Relaxed crystal structures

Li4TlSbO6 (C2/m), relaxed in r2SCAN+rVV10:
{"group": "C2/m", "cell": {"a": 5.292, "b": 9.071, "c": 5.247, "beta": 107.15}, "sites": [["Li", "4g", 0, 0.3381, 0], ["Li", "4h", 0, 0.1706, 0.5], ["Tl", "2a", 0, 0, 0], ["Sb", "2d", 0, 0.5, 0.5], ["O", "4i", 0.2654, 0, 0.7301], ["O", "8j", 0.2212, 0.3427, 0.732]]}

HgSb2O6 (P-31m), relaxed in r2SCAN+rVV10:
{"group": "P-31m", "cell": {"a": 5.288, "c": 4.868}, "sites": [["Hg", "1a", 0, 0, 0], ["Sb", "2d", "1/3", "2/3", 0.5], ["O", "6k", 0.3712, 0, 0.2775]]}

InSbO4 (I41md), relaxed in r2SCAN+rVV10:
{"group": "I4_1md", "cell": {"a": 6.722, "c": 6.465}, "sites": [["In", "4a", 0, 0, 0], ["Sb", "4a", 0, 0, 0.5134], ["O", "8b", 0, 0.3073, 0.9856], ["O", "8b", 0, 0.3071, 0.5234]]}

InSbO4 (P21/c), relaxed in r2SCAN+rVV10:
{"group": "P2_1/c", "cell": {"a": 6.46, "b": 4.786, "c": 5.678, "beta": 124.04}, "sites": [["In", "2a", 0, 0, 0], ["Sb", "2b", 0.5, 0, 0], ["O", "4e", 0.171, 0.3279, 0.3023], ["O", "4e", 0.6375, 0.2848, 0.3118]]}

LiSb3O8 (Cmmm), relaxed in r2SCAN+rVV10:
{"group": "Cmmm", "cell": {"a": 6.703, "b": 6.446, "c": 6.185}, "sites": [["Li", "2a", 0, 0, 0], ["Sb", "2d", 0, 0, 0.5], ["Sb", "4l", 0, 0.5, 0.241], ["O", "4g", 0.3083, 0, 0], ["O", "4h", 0.3062, 0, 0.5], ["O", "8n", 0, 0.1979, 0.2619]]}

LiSbTeO6 (P312), relaxed in r2SCAN+rVV10:
{"group": "P312", "cell": {"a": 5.164, "c": 4.652}, "sites": [["Li", "1a", 0, 0, 0], ["Sb", "1d", "1/3", "2/3", 0.5], ["Te", "1f", "2/3", "1/3", 0.5], ["O", "6l", 0.3674, 0.0083, 0.2706]]}

LiSb2AsO8 (Cmmm), relaxed in r2SCAN+rVV10:
{"group": "Cmmm", "cell": {"a": 6.512, "b": 6.271, "c": 6.099}, "sites": [["Li", "2a", 0, 0, 0], ["As", "2d", 0, 0, 0.5], ["Sb", "4l", 0, 0.5, 0.2458], ["O", "4g", 0.3057, 0, 0], ["O", "4h", 0.2957, 0, 0.5], ["O", "8n", 0, 0.1885, 0.2763]]}
